Relaxed crystal structures

PbPdF6 (R-3), relaxed in PBE:
{"group": "R-3", "cell": {"a": 5.696, "c": 15.18}, "sites": [["Pb", "3a", 0, 0, 0], ["Pd", "3b", 0, 0, 0.5], ["F", "18f", 0.319, 0.3819, 0.0924]]}

PbPdF6 (R-3), relaxed in PBE:
{"group": "R-3", "cell": {"a": 5.532, "c": 14.886}, "sites": [["Pb", "3a", 0, 0, 0], ["Pd", "3b", 0, 0, 0.5], ["F", "18f", 0.2978, 0.3341, 0.0831]]}

AgPbF6 (P-1), relaxed in PBE:
{"group": "P-1", "cell": {"a": 6.073, "b": 6.205, "c": 5.884, "alpha": 57.46, "beta": 56.99, "gamma": 53.8}, "sites": [["Pb", "1a", 0, 0, 0], ["Ag", "1h", 0.5, 0.5, 0.5], ["F", "2i", 0.344, 0.104, 0.7775], ["F", "2i", 0.7424, 0.3679, 0.1348], ["F", "2i", 0.1274, 0.7504, 0.3764]]}

PbPtF6 (R-3m), relaxed in PBE:
{"group": "R-3m", "cell": {"a": 7.488, "c": 7.156}, "sites": [["Pt", "3a", 0, 0, 0], ["Pb", "3b", 0, 0, 0.5], ["F", "18h", 0.1165, 0.8835, 0.1747]]}

AgPbF8 (C2/m), relaxed in PBE:
{"group": "C2/m", "cell": {"a": 11.042, "b": 5.977, "c": 5.204, "beta": 93.5}, "sites": [["Ag", "2a", 0, 0, 0], ["Pb", "2d", 0, 0.5, 0.5], ["F", "4i", 0.1387, 0, 0.2344], ["F", "4i", 0.3421, 0, 0.662], ["F", "8j", 0.0746, 0.2469, 0.7792]]}

AgPbF8 (P21/c), relaxed in PBE:
{"group": "P2_1/c", "cell": {"a": 10.974, "b": 5.527, "c": 5.928, "beta": 90.25}, "sites": [["Ag", "2a", 0, 0, 0], ["Pb", "2d", 0.5, 0, 0.5], ["F", "4e", 0.0424, 0.2502, 0.2502], ["F", "4e", 0.1647, 0.8956, 0.002], ["F", "4e", 0.5616, 0.1838, 0.8074], ["F", "4e", 0.6625, 0.848, 0.4612]]}

PbHgF6 (R-3), relaxed in PBE:
{"group": "R-3", "cell": {"a": 5.697, "c": 15.478}, "sites": [["Pb", "3a", 0, 0, 0], ["Hg", "3b", 0, 0, 0.5], ["F", "18f", 0.2872, 0.3156, 0.079]]}

PbAuF8 (C2/m), relaxed in PBE:
{"group": "C2/m", "cell": {"a": 11.006, "b": 6.025, "c": 5.229, "beta": 91.05}, "sites": [["Au", "2a", 0, 0, 0], ["Pb", "2d", 0, 0.5, 0.5], ["F", "4i", 0.1382, 0, 0.2297], ["F", "4i", 0.3426, 0, 0.6788], ["F", "8j", 0.075, 0.2483, 0.7748]]}
